Relaxed structures from a DFT study of the coincidence interface of Al3Sc(111) with N-terminated wurtzite AlN(000-1)

They can include metastable forms and reference structures, such as a clean host or a free molecule. Learned potentials proposed many of the starting structures, and made any amorphous part.

A periodic cell (Al133N52Sc27), relaxed in r2SCAN with the first 42 atoms held:
212
Lattice="11.5584 0 0 -5.7792 10.0099 0 0.3894 -1.8111 26.6901" pbc="T T T"
Al 1.778 1.405 1.318
Al 4.685 1.389 1.321
Al -2.558 8.888 1.324
Al 7.612 1.401 1.419
Al 10.5 1.417 1.388
Al 6.114 3.84 1.393
Al 0.302 3.928 1.421
Sc 3.174 3.896 1.417
Al 7.551 6.347 1.423
Al -1.15 6.421 1.394
Al 4.637 6.36 1.358
Al 1.771 6.451 1.356
Sc 0.363 8.943 1.42
Al 3.282 8.886 1.351
Sc 6.149 8.854 1.415
Sc 9.006 3.891 1.508
Al 9.42 2.101 24.748
N 8.051 0.807 24.811
N -0.331 1.564 24.813
N -2.583 3.933 24.815
N 10.257 -1.485 24.858
N 1.853 -0.724 24.87
N 4.977 0.054 24.869
N 2.796 2.352 24.93
N 5.889 3.166 24.857
N 0.543 4.616 24.865
N 3.635 5.432 24.852
N 6.724 6.248 24.932
N -1.694 6.969 24.871
N 1.389 7.705 24.926
Al 8.496 -0.977 25.477
Al 0.049 -0.235 25.467
Al 3.196 0.533 25.466
Al 6.301 1.373 25.463
Al 0.986 2.839 25.491
Al 4.128 3.683 25.473
Al 7.207 4.435 25.485
Al -1.216 5.163 25.469
Al 1.875 5.885 25.471
Al 4.902 6.737 25.467
Al -3.457 7.501 25.466
Al -0.384 8.271 25.462
Al 4.675 9.719 3.749
Sc 0.35 2.232 3.809
Al 3.218 2.205 3.767
Sc 6.109 2.175 3.813
Al 9.013 2.204 3.803
Al -1.129 4.728 3.809
Al 1.764 4.729 3.773
Al 4.656 4.695 3.757
Al 7.533 4.691 3.807
Sc -2.597 7.22 3.81
Al 0.314 7.224 3.752
Sc 3.213 7.212 3.813
Al 6.09 7.197 3.768
Al -4.009 9.721 3.767
Al -1.125 9.715 3.765
Al 1.791 9.714 3.769
Al 0.319 0.53 6.147
Sc 3.205 0.525 6.148
Sc 8.987 0.517 6.147
Sc 0.315 5.543 6.149
Al -4.032 8.031 6.142
Al -1.137 8.036 6.149
Al 6.094 0.526 6.157
Al -1.13 3.032 6.167
Al 1.764 3.035 6.157
Al 4.647 3.021 6.17
Al 7.534 3.021 6.178
Al -2.586 5.528 6.169
Al 3.2 5.533 6.17
Sc 6.08 5.524 6.154
Al 1.763 8.033 6.158
Al 4.644 8.025 6.154
Al 1.744 1.347 8.506
Al 7.521 1.341 8.542
Al 10.408 1.337 8.507
Al 4.643 1.351 8.539
Al 0.309 3.867 8.518
Al 7.501 6.342 8.525
Al -1.138 6.351 8.524
Al 1.754 6.351 8.545
Al -2.593 8.845 8.509
Sc 0.303 8.85 8.513
Al 3.19 8.842 8.535
Sc 6.076 8.842 8.502
Sc 3.192 3.846 8.568
Al 6.069 3.85 8.566
Sc 8.964 3.851 8.561
Al 4.628 6.345 8.555
Sc 0.276 2.212 10.827
Al 1.753 -0.304 10.867
Al 4.563 -0.339 10.889
Al 7.47 -0.349 10.922
Al 10.405 -0.318 10.884
Al 8.96 2.174 10.921
Al -1.158 4.681 10.929
Al 1.756 4.654 10.948
Sc -2.647 7.138 10.865
Al 0.265 7.174 10.9
Al 3.175 2.098 10.976
Sc 6.09 2.163 10.961
Al 4.629 4.645 10.997
Al 7.5 4.678 10.963
Sc 3.175 7.163 10.974
Al 6.056 7.207 10.953
Al 0.395 0.6 13.066
Al -1.342 8.023 13.121
Al 5.821 0.263 13.23
Sc 8.883 0.517 13.3
Al 4.526 2.762 13.348
Al 1.865 2.941 13.281
Al -1.121 3.036 13.254
Al 7.675 3.078 13.294
Al -2.579 5.515 13.332
Sc 0.326 5.467 13.308
Al 1.671 7.969 13.321
Al 4.618 8.108 13.3
Al -4.113 8.264 13.255
Al 3.209 5.402 13.442
Sc 6.093 5.534 13.417
Sc 3.162 0.495 15.149
Sc 0.038 -0.489 15.533
Sc 6.382 1.704 15.489
Sc -0.118 8.383 15.529
Al 0.612 2.771 15.561
Al 4.49 4.036 15.587
Al 1.87 6.211 15.649
Al -3.214 7.383 15.583
Al 9.378 2.235 15.668
Al 7.533 4.479 15.684
Al -1.255 5.081 15.676
Al 4.704 6.741 15.675
Al 2.917 8.891 15.674
N 3.213 0.597 17.355
N 0.97 2.896 17.474
N 4.122 3.711 17.461
N -3.45 7.492 17.515
N 8.541 -0.952 17.626
N 0.099 -0.209 17.609
N 6.343 1.387 17.569
N 9.434 2.108 17.619
N 7.25 4.463 17.609
N -1.211 5.198 17.608
N 1.876 5.965 17.577
N 4.983 6.735 17.601
N -0.336 8.296 17.598
Al 1.913 -0.695 18.021
Al 4.974 0.103 18.026
Al 2.776 2.382 17.951
Al 8.102 0.838 18.118
Al -0.347 1.588 18.09
Al 5.894 3.187 18.089
Al -2.544 3.912 18.124
Al 0.562 4.682 18.077
Al 3.642 5.465 18.101
Al 6.767 6.246 18.088
Al -1.662 7.003 18.082
Al 1.433 7.766 18.11
Al 4.534 8.528 18.122
N 1.904 -0.704 19.943
N 4.969 0.081 19.948
N 2.776 2.373 19.891
N 8.1 0.839 20.044
N -0.343 1.608 20.017
N 5.867 3.168 19.98
N -2.564 3.905 20.047
N 0.556 4.669 19.982
N 3.648 5.446 19.998
N 6.765 6.246 19.988
N -1.686 6.995 19.986
N 1.422 7.751 20.004
N 4.536 8.524 20.015
Al 8.532 -0.986 20.526
Al 0.115 -0.215 20.486
Al 3.207 0.589 20.501
Al 6.294 1.36 20.495
Al 1.019 2.884 20.502
Al 4.085 3.65 20.516
Al 7.199 4.453 20.516
Al -1.216 5.206 20.512
Al 1.869 5.96 20.534
Al 4.986 6.73 20.533
Al -3.455 7.513 20.523
Al -0.357 8.289 20.502
Al 9.438 2.113 20.568
N 8.51 -1.004 22.424
N 0.105 -0.233 22.395
N 3.195 0.577 22.414
N 6.279 1.353 22.398
N 1.031 2.87 22.405
N 4.09 3.643 22.418
N 7.184 4.459 22.417
N -1.215 5.211 22.411
N 1.863 5.949 22.433
N 4.973 6.728 22.433
N -3.465 7.5 22.43
N -0.357 8.281 22.419
N 9.431 2.107 22.56
Al 8.006 0.756 22.903
Al -0.247 1.556 22.906
Al -2.597 4.012 22.908
Al 10.296 -1.49 22.963
Al 1.874 -0.721 22.968
Al 4.966 0.059 22.965
Al 2.79 2.363 23.003
Al 5.87 3.156 22.964
Al 0.549 4.655 22.972
Al 3.642 5.44 22.963
Al 6.739 6.246 22.999
Al -1.682 6.998 22.967
Al 1.401 7.726 22.992

A periodic cell (Al133N52Sc27), relaxed in r2SCAN with the first 42 atoms held:
212
Lattice="11.5584 0 0 -5.7792 10.0099 0 0.3894 -1.8111 26.6901" pbc="T T T"
Al 1.778 1.405 1.318
Al 4.685 1.389 1.321
Al -2.558 8.888 1.324
Al 7.612 1.401 1.419
Al 10.5 1.417 1.388
Al 6.114 3.84 1.393
Al 0.302 3.928 1.421
Sc 3.174 3.896 1.417
Al 7.551 6.347 1.423
Al -1.15 6.421 1.394
Al 4.637 6.36 1.358
Al 1.771 6.451 1.356
Sc 0.363 8.943 1.42
Al 3.282 8.886 1.351
Sc 6.149 8.854 1.415
Sc 9.006 3.891 1.508
Al 9.42 2.101 24.748
N 8.051 0.807 24.811
N -0.331 1.564 24.813
N -2.583 3.933 24.815
N 10.257 -1.485 24.858
N 1.853 -0.724 24.87
N 4.977 0.054 24.869
N 2.796 2.352 24.93
N 5.889 3.166 24.857
N 0.543 4.616 24.865
N 3.635 5.432 24.852
N 6.724 6.248 24.932
N -1.694 6.969 24.871
N 1.389 7.705 24.926
Al 8.496 -0.977 25.477
Al 0.049 -0.235 25.467
Al 3.196 0.533 25.466
Al 6.301 1.373 25.463
Al 0.986 2.839 25.491
Al 4.128 3.683 25.473
Al 7.207 4.435 25.485
Al -1.216 5.163 25.469
Al 1.875 5.885 25.471
Al 4.902 6.737 25.467
Al -3.457 7.501 25.466
Al -0.384 8.271 25.462
Al 0.323 7.246 3.747
Al 3.228 2.227 3.763
Sc 6.121 2.197 3.807
Al 9.026 2.226 3.804
Sc 0.36 2.253 3.809
Al 4.665 4.718 3.75
Al 7.545 4.714 3.805
Al -1.119 4.751 3.803
Al 1.772 4.752 3.765
Sc -2.587 7.244 3.81
Sc 3.224 7.236 3.809
Al 6.101 7.221 3.769
Al -3.999 9.742 3.763
Al -1.116 9.736 3.762
Al 1.802 9.735 3.766
Al 4.687 9.742 3.75
Al 0.337 0.565 6.15
Sc 3.221 0.566 6.143
Al 6.116 0.563 6.144
Sc 9.01 0.558 6.147
Al 1.779 3.073 6.146
Al 4.668 3.062 6.148
Sc 0.335 5.583 6.139
Sc 6.099 5.567 6.147
Al -4.015 8.075 6.145
Al -1.122 8.077 6.147
Al 1.783 8.078 6.149
Al -1.115 3.074 6.165
Al 7.556 3.061 6.17
Al -2.566 5.568 6.167
Al 3.22 5.575 6.15
Al 4.665 8.07 6.154
Al 1.773 1.409 8.512
Al 4.679 1.406 8.507
Al 7.556 1.393 8.533
Al 10.433 1.393 8.526
Al 0.33 3.915 8.511
Sc 3.225 3.909 8.505
Al 6.104 3.908 8.537
Al -1.113 6.411 8.514
Al 1.782 6.417 8.519
Al 4.66 6.408 8.538
Al 7.532 6.406 8.522
Al -2.562 8.908 8.509
Sc 0.335 8.912 8.499
Al 3.222 8.91 8.537
Sc 6.107 8.914 8.525
Sc 8.992 3.902 8.558
Al 4.608 -0.261 10.867
Al 7.508 -0.278 10.932
Al 1.796 -0.21 10.928
Al 10.444 -0.242 10.927
Al 3.244 2.189 10.885
Sc 6.135 2.23 10.92
Sc 0.291 2.275 10.852
Al -1.142 4.746 10.911
Al 1.781 4.722 10.871
Al 4.659 4.715 10.924
Al 7.529 4.741 10.943
Sc -2.612 7.218 10.863
Al 0.295 7.244 10.88
Sc 3.205 7.239 10.944
Al 6.09 7.27 10.927
Al 8.975 2.225 10.951
Al 2.018 3.034 13.077
Al -1.285 8.124 13.113
Al 0.517 0.732 13.246
Al -4.071 8.295 13.248
Al 5.864 0.409 13.258
Al 4.716 2.926 13.329
Al -1.208 3.138 13.32
Sc 0.325 5.519 13.257
Al 3.251 5.482 13.338
Al -2.598 5.577 13.302
Sc 6.121 5.644 13.339
Al 1.682 8.007 13.293
Al 4.643 8.129 13.291
Sc 8.926 0.551 13.375
Al 7.537 3.082 13.367
Sc 3.265 0.631 15.177
Sc 0.099 -0.694 15.541
Sc 0.775 2.818 15.507
Al -3.214 7.305 15.544
Sc -0.054 8.382 15.522
Al 6.498 1.446 15.571
Al 3.752 3.779 15.624
Al 9.226 2.311 15.668
Al 7.435 4.49 15.653
Al -1.305 5.029 15.656
Al 1.873 6.028 15.675
Al 4.705 6.576 15.656
Al 2.943 8.804 15.672
N 3.209 0.556 17.385
N 6.347 1.353 17.507
N 4.096 3.652 17.525
N -3.463 7.469 17.482
N 8.536 -0.993 17.618
N 0.091 -0.243 17.594
N 9.415 2.088 17.591
N 0.929 2.843 17.597
N 7.203 4.426 17.572
N -1.239 5.178 17.603
N 1.852 5.931 17.623
N 4.963 6.686 17.585
N -0.336 8.265 17.584
Al 1.91 -0.722 18.033
Al 4.971 0.068 18.018
Al 2.748 2.333 18.003
Al 8.101 0.803 18.103
Al -0.38 1.546 18.12
Al 5.865 3.149 18.057
Al -2.578 3.894 18.105
Al 0.526 4.651 18.112
Al 3.629 5.42 18.121
Al 6.748 6.212 18.068
Al -1.673 6.982 18.072
Al 1.426 7.73 18.122
Al 4.525 8.484 18.118
N 1.892 -0.729 19.949
N 4.972 0.062 19.94
N 2.766 2.338 19.932
N 8.087 0.817 20.028
N -0.375 1.571 20.038
N 5.864 3.132 19.964
N -2.583 3.886 20.033
N 0.533 4.654 20.01
N 3.64 5.422 20.015
N 6.757 6.221 19.973
N -1.698 6.981 19.979
N 1.413 7.735 20.012
N 4.528 8.495 20.011
Al 8.525 -1.005 20.526
Al 0.102 -0.243 20.498
Al 3.204 0.561 20.51
Al 6.288 1.34 20.504
Al 1 2.859 20.496
Al 4.082 3.62 20.515
Al 7.183 4.427 20.509
Al -1.237 5.191 20.514
Al 1.859 5.94 20.54
Al 4.979 6.705 20.535
Al -3.466 7.488 20.523
Al -0.364 8.271 20.504
Al 9.416 2.096 20.572
N 8.507 -1.014 22.424
N 0.1 -0.248 22.401
N 3.193 0.558 22.419
N 6.276 1.339 22.402
N 1.021 2.856 22.406
N 4.089 3.629 22.419
N 7.175 4.447 22.411
N -1.229 5.201 22.412
N 1.858 5.938 22.438
N 4.97 6.716 22.434
N -3.472 7.485 22.429
N -0.364 8.269 22.42
N 9.419 2.099 22.561
Al 8.003 0.746 22.909
Al -0.253 1.545 22.904
Al -2.607 4.004 22.91
Al 10.292 -1.502 22.965
Al 1.87 -0.735 22.97
Al 4.962 0.047 22.969
Al 2.784 2.351 22.998
Al 5.865 3.145 22.966
Al 0.542 4.644 22.969
Al 3.638 5.427 22.961
Al 6.734 6.234 23.001
Al -1.689 6.987 22.968
Al 1.397 7.715 22.992

A periodic cell (Al133N52Sc27), relaxed in r2SCAN with the first 42 atoms held:
212
Lattice="11.5584 0 0 -5.7792 10.0099 0 0.3894 -1.8111 26.6901" pbc="T T T"
Al 1.778 1.405 1.318
Al 4.685 1.389 1.321
Al -2.558 8.888 1.324
Al 7.612 1.401 1.419
Al 10.5 1.417 1.388
Al 6.114 3.84 1.393
Al 0.302 3.928 1.421
Sc 3.174 3.896 1.417
Al 7.551 6.347 1.423
Al -1.15 6.421 1.394
Al 4.637 6.36 1.358
Al 1.771 6.451 1.356
Sc 0.363 8.943 1.42
Al 3.282 8.886 1.351
Sc 6.149 8.854 1.415
Sc 9.006 3.891 1.508
Al 9.42 2.101 24.748
N 8.051 0.807 24.811
N -0.331 1.564 24.813
N -2.583 3.933 24.815
N 10.257 -1.485 24.858
N 1.853 -0.724 24.87
N 4.977 0.054 24.869
N 2.796 2.352 24.93
N 5.889 3.166 24.857
N 0.543 4.616 24.865
N 3.635 5.432 24.852
N 6.724 6.248 24.932
N -1.694 6.969 24.871
N 1.389 7.705 24.926
Al 8.496 -0.977 25.477
Al 0.049 -0.235 25.467
Al 3.196 0.533 25.466
Al 6.301 1.373 25.463
Al 0.986 2.839 25.491
Al 4.128 3.683 25.473
Al 7.207 4.435 25.485
Al -1.216 5.163 25.469
Al 1.875 5.885 25.471
Al 4.902 6.737 25.467
Al -3.457 7.501 25.466
Al -0.384 8.271 25.462
Al 4.662 4.71 3.747
Al 4.682 9.735 3.747
Sc 0.358 2.246 3.809
Al 3.226 2.22 3.762
Sc 6.119 2.19 3.807
Al 9.024 2.22 3.804
Al -1.121 4.746 3.806
Al 1.768 4.746 3.766
Al 7.543 4.709 3.801
Sc -2.589 7.238 3.809
Al 0.321 7.24 3.751
Sc 3.222 7.229 3.808
Al 6.099 7.213 3.763
Al -4.001 9.737 3.762
Al -1.117 9.729 3.762
Al 1.796 9.726 3.768
Al 6.111 0.543 6.143
Sc 9.004 0.545 6.145
Al 0.331 0.559 6.146
Sc 3.217 0.554 6.141
Al 4.662 3.047 6.145
Al 1.772 3.062 6.144
Sc 0.328 5.571 6.146
Al 3.209 5.561 6.147
Sc 6.093 5.555 6.137
Al -4.013 8.062 6.143
Al -1.12 8.066 6.148
Al 4.658 8.059 6.148
Al -1.113 3.059 6.17
Al 7.556 3.05 6.166
Al -2.568 5.553 6.164
Al 1.775 8.062 6.153
Al 1.754 1.401 8.505
Al 4.658 1.388 8.508
Al 7.557 1.371 8.521
Al 10.434 1.383 8.535
Al 0.328 3.898 8.533
Sc 3.206 3.894 8.498
Al 6.095 3.891 8.513
Al -1.11 6.389 8.523
Al 1.764 6.396 8.536
Al 4.642 6.395 8.516
Al 7.536 6.388 8.507
Al -2.573 8.892 8.507
Sc 0.319 8.892 8.521
Al 3.212 8.892 8.536
Sc 6.094 8.898 8.499
Sc 8.995 3.887 8.556
Sc -2.586 7.178 10.844
Al 4.594 -0.285 10.921
Al 7.526 -0.306 10.925
Al 10.455 -0.269 10.92
Al 1.791 -0.23 10.872
Al 3.23 2.175 10.869
Sc 6.141 2.194 10.864
Al 8.995 2.205 10.943
Sc 0.308 2.253 10.921
Al -1.108 4.715 10.948
Al 1.793 4.696 10.931
Al 4.665 4.696 10.878
Al 7.548 4.702 10.91
Al 0.296 7.22 10.923
Sc 3.215 7.22 10.943
Al 6.106 7.243 10.864
Al 4.688 2.898 13.115
Al -4.11 8.296 13.051
Al 5.936 0.398 13.245
Al -1.375 8.152 13.235
Sc 8.92 0.537 13.338
Al 0.417 0.673 13.328
Al 2.015 2.934 13.261
Al 7.551 3.027 13.304
Al -2.595 5.458 13.317
Al 3.303 5.525 13.295
Sc 6.136 5.592 13.255
Al 1.722 8.027 13.289
Al 4.715 8.146 13.333
Al -1.14 3.045 13.369
Sc 0.358 5.513 13.37
Sc 3.116 0.582 15.18
Sc 3.84 3.835 15.524
Sc -3.35 7.342 15.493
Sc 0.061 8.512 15.528
Al 0.116 -0.547 15.641
Al 6.337 1.636 15.561
Al 0.78 2.929 15.569
Al 9.241 2.248 15.659
Al 7.359 4.422 15.655
Al -1.33 4.891 15.661
Al 1.979 6.238 15.658
Al 4.914 6.698 15.675
Al 3.018 8.877 15.667
N 3.197 0.566 17.387
N 6.331 1.346 17.508
N 0.935 2.876 17.504
N 8.562 -0.969 17.604
N 0.069 -0.203 17.553
N 9.408 2.088 17.582
N 4.07 3.659 17.588
N 7.198 4.418 17.601
N -1.236 5.174 17.582
N 1.88 5.961 17.595
N 4.994 6.714 17.624
N -3.434 7.464 17.576
N -0.333 8.281 17.57
Al 1.889 -0.722 18.007
Al 4.954 0.077 18.031
Al 2.738 2.336 18.015
Al 8.092 0.814 18.098
Al -0.381 1.579 18.084
Al 5.851 3.146 18.074
Al -2.583 3.892 18.104
Al 0.545 4.68 18.076
Al 3.648 5.451 18.129
Al 6.769 6.21 18.107
Al -1.651 6.984 18.093
Al 1.443 7.753 18.111
Al 4.548 8.509 18.122
N 1.877 -0.715 19.94
N 4.963 0.065 19.948
N 2.744 2.342 19.934
N 8.085 0.824 20.026
N -0.367 1.591 20.01
N 5.862 3.131 19.98
N -2.577 3.889 20.032
N 0.544 4.661 19.981
N 3.642 5.441 20.023
N 6.761 6.217 20.003
N -1.676 6.98 19.992
N 1.421 7.749 20.001
N 4.536 8.515 20.013
Al 8.532 -0.994 20.526
Al 0.105 -0.223 20.503
Al 3.19 0.565 20.509
Al 6.286 1.342 20.509
Al 0.995 2.871 20.509
Al 4.076 3.629 20.503
Al 7.185 4.424 20.517
Al -1.227 5.19 20.513
Al 1.863 5.952 20.536
Al 4.985 6.718 20.54
Al -3.461 7.498 20.507
Al -0.356 8.277 20.511
Al 9.421 2.1 20.564
N 8.509 -1.01 22.422
N 0.1 -0.237 22.403
N 3.191 0.562 22.419
N 6.276 1.34 22.405
N 1.018 2.864 22.41
N 4.086 3.633 22.414
N 7.179 4.446 22.418
N -1.224 5.2 22.411
N 1.856 5.943 22.434
N 4.971 6.724 22.438
N -3.468 7.493 22.423
N -0.359 8.274 22.423
N 9.422 2.099 22.557
Al 8.003 0.748 22.909
Al -0.254 1.551 22.91
Al -2.604 4.004 22.91
Al 10.293 -1.497 22.966
Al 1.871 -0.732 22.97
Al 4.961 0.05 22.969
Al 2.785 2.356 22.998
Al 5.863 3.147 22.965
Al 0.543 4.65 22.974
Al 3.639 5.432 22.959
Al 6.738 6.238 22.996
Al -1.688 6.99 22.965
Al 1.399 7.719 22.994

A periodic cell (Al133N52Sc27), relaxed in r2SCAN with the first 42 atoms held:
212
Lattice="11.5584 0 0 -5.7792 10.0099 0 0.3894 -1.8111 26.6901" pbc="T T T"
Al 1.778 1.405 1.318
Al 4.685 1.389 1.321
Al -2.558 8.888 1.324
Al 7.612 1.401 1.419
Al 10.5 1.417 1.388
Al 6.114 3.84 1.393
Al 0.302 3.928 1.421
Sc 3.174 3.896 1.417
Al 7.551 6.347 1.423
Al -1.15 6.421 1.394
Al 4.637 6.36 1.358
Al 1.771 6.451 1.356
Sc 0.363 8.943 1.42
Al 3.282 8.886 1.351
Sc 6.149 8.854 1.415
Sc 9.006 3.891 1.508
Al 9.42 2.101 24.748
N 8.051 0.807 24.811
N -0.331 1.564 24.813
N -2.583 3.933 24.815
N 10.257 -1.485 24.858
N 1.853 -0.724 24.87
N 4.977 0.054 24.869
N 2.796 2.352 24.93
N 5.889 3.166 24.857
N 0.543 4.616 24.865
N 3.635 5.432 24.852
N 6.724 6.248 24.932
N -1.694 6.969 24.871
N 1.389 7.705 24.926
Al 8.496 -0.977 25.477
Al 0.049 -0.235 25.467
Al 3.196 0.533 25.466
Al 6.301 1.373 25.463
Al 0.986 2.839 25.491
Al 4.128 3.683 25.473
Al 7.207 4.435 25.485
Al -1.216 5.163 25.469
Al 1.875 5.885 25.471
Al 4.902 6.737 25.467
Al -3.457 7.501 25.466
Al -0.384 8.271 25.462
Al 4.67 9.731 3.746
Sc 0.345 2.245 3.807
Al 3.213 2.219 3.768
Sc 6.104 2.186 3.806
Al 9.008 2.217 3.802
Al -1.135 4.742 3.809
Al 1.759 4.744 3.773
Al 4.649 4.708 3.756
Al 7.529 4.703 3.805
Sc -2.602 7.235 3.812
Al 0.309 7.236 3.753
Sc 3.208 7.225 3.813
Al 6.085 7.207 3.767
Al -4.015 9.733 3.766
Al -1.13 9.726 3.764
Al 1.785 9.724 3.768
Sc 3.191 0.544 6.145
Sc 8.98 0.538 6.141
Al 0.307 0.552 6.144
Al -4.039 8.051 6.146
Al 6.083 0.544 6.152
Al 4.634 3.045 6.16
Al 7.527 3.046 6.165
Al -1.139 3.058 6.162
Al 1.756 3.062 6.153
Sc 6.072 5.549 6.152
Al -2.595 5.554 6.17
Sc 0.304 5.569 6.152
Al 3.189 5.557 6.172
Al 4.634 8.044 6.156
Al -1.147 8.056 6.155
Al 1.752 8.053 6.161
Al 1.729 1.382 8.498
Al 4.624 1.375 8.513
Al 7.511 1.37 8.512
Al 10.394 1.369 8.495
Al 0.295 3.907 8.513
Al 6.054 3.889 8.533
Al -1.152 6.384 8.545
Al 7.497 6.38 8.54
Al -2.608 8.868 8.516
Sc 0.283 8.874 8.526
Al 3.176 8.864 8.528
Sc 6.064 8.877 8.502
Sc 3.177 3.879 8.571
Sc 8.952 3.887 8.553
Al 1.737 6.383 8.56
Al 4.615 6.377 8.558
Sc 0.253 2.256 10.803
Al 1.734 -0.259 10.869
Al 4.541 -0.281 10.903
Al 7.482 -0.294 10.882
Al 10.389 -0.283 10.859
Sc 6.066 2.221 10.851
Al 8.939 2.218 10.896
Al -1.163 4.722 10.938
Al 7.484 4.718 10.946
Sc -2.638 7.182 10.914
Al 3.156 2.15 10.97
Al 1.731 4.704 10.973
Al 4.607 4.685 10.989
Al 0.25 7.228 10.954
Sc 3.161 7.203 11.009
Al 6.056 7.253 10.95
Al 0.332 0.656 13.035
Al 5.913 0.369 13.089
Sc 8.918 0.535 13.246
Al -1.162 3.048 13.221
Al -4.12 8.393 13.226
Al 4.539 2.736 13.315
Al 1.854 2.963 13.28
Al 7.595 3.013 13.255
Al -2.622 5.422 13.305
Al -1.317 8.143 13.282
Al 4.608 8.139 13.331
Sc 0.263 5.535 13.369
Sc 6.074 5.556 13.398
Al 1.617 8.079 13.401
Al 3.188 5.428 13.476
Sc 3.294 0.488 15.162
Sc 0.071 -0.439 15.527
Sc 6.427 1.527 15.513
Sc -3.088 7.251 15.487
Al 0.609 2.766 15.572
Al 4.52 3.963 15.582
Al -0.128 8.488 15.615
Al 8.636 -1.041 15.68
Al 9.391 2.154 15.682
Al 7.482 4.393 15.674
Al -1.281 4.844 15.674
Al 1.852 6.235 15.651
Al 4.701 6.746 15.666
N 3.229 0.581 17.365
N 0.985 2.882 17.482
N 4.128 3.697 17.458
N -3.412 7.474 17.547
N -0.329 8.24 17.54
N 8.545 -0.963 17.629
N 0.11 -0.224 17.609
N 6.358 1.367 17.61
N 9.441 2.08 17.644
N 7.247 4.432 17.62
N -1.219 5.163 17.598
N 1.872 5.968 17.557
N 4.982 6.728 17.585
Al 1.929 -0.715 18.022
Al 4.99 0.066 18.002
Al 2.788 2.365 17.956
Al 8.112 0.824 18.148
Al -0.336 1.573 18.096
Al 5.898 3.163 18.093
Al -2.551 3.882 18.135
Al 0.564 4.669 18.069
Al 3.645 5.455 18.09
Al 6.778 6.229 18.076
Al -1.639 6.964 18.114
Al 1.435 7.758 18.11
Al 4.543 8.519 18.121
N 1.908 -0.713 19.947
N 4.977 0.048 19.937
N 2.785 2.36 19.894
N -0.335 1.596 20.024
N 5.865 3.154 19.987
N 0.562 4.659 19.976
N 3.648 5.437 19.989
N 6.765 6.231 19.982
N -1.667 6.977 20.001
N 1.423 7.743 20.001
N 4.54 8.513 20.014
N 8.107 0.824 20.064
N -2.561 3.892 20.056
Al 8.539 -0.999 20.533
Al 0.122 -0.226 20.489
Al 3.216 0.573 20.496
Al 6.293 1.343 20.489
Al 1.027 2.873 20.501
Al 4.088 3.641 20.517
Al 7.197 4.441 20.516
Al -1.208 5.187 20.521
Al 1.873 5.951 20.533
Al 4.99 6.719 20.531
Al -3.452 7.501 20.512
Al -0.349 8.276 20.524
Al 9.446 2.101 20.574
N 8.513 -1.014 22.428
N 0.107 -0.24 22.396
N 3.2 0.57 22.411
N 6.278 1.344 22.396
N 1.034 2.865 22.405
N 4.091 3.64 22.418
N 7.185 4.453 22.417
N -1.211 5.202 22.415
N 1.865 5.943 22.431
N 4.975 6.721 22.431
N -3.463 7.492 22.424
N -0.353 8.274 22.43
N 9.434 2.101 22.564
Al 8.007 0.75 22.901
Al -0.244 1.55 22.907
Al -2.597 4.005 22.908
Al 10.3 -1.496 22.964
Al 1.878 -0.728 22.965
Al 4.968 0.055 22.968
Al 2.793 2.357 23.002
Al 5.871 3.149 22.962
Al 0.553 4.649 22.974
Al 3.644 5.435 22.964
Al 6.741 6.24 22.998
Al -1.682 6.99 22.968
Al 1.405 7.719 22.997
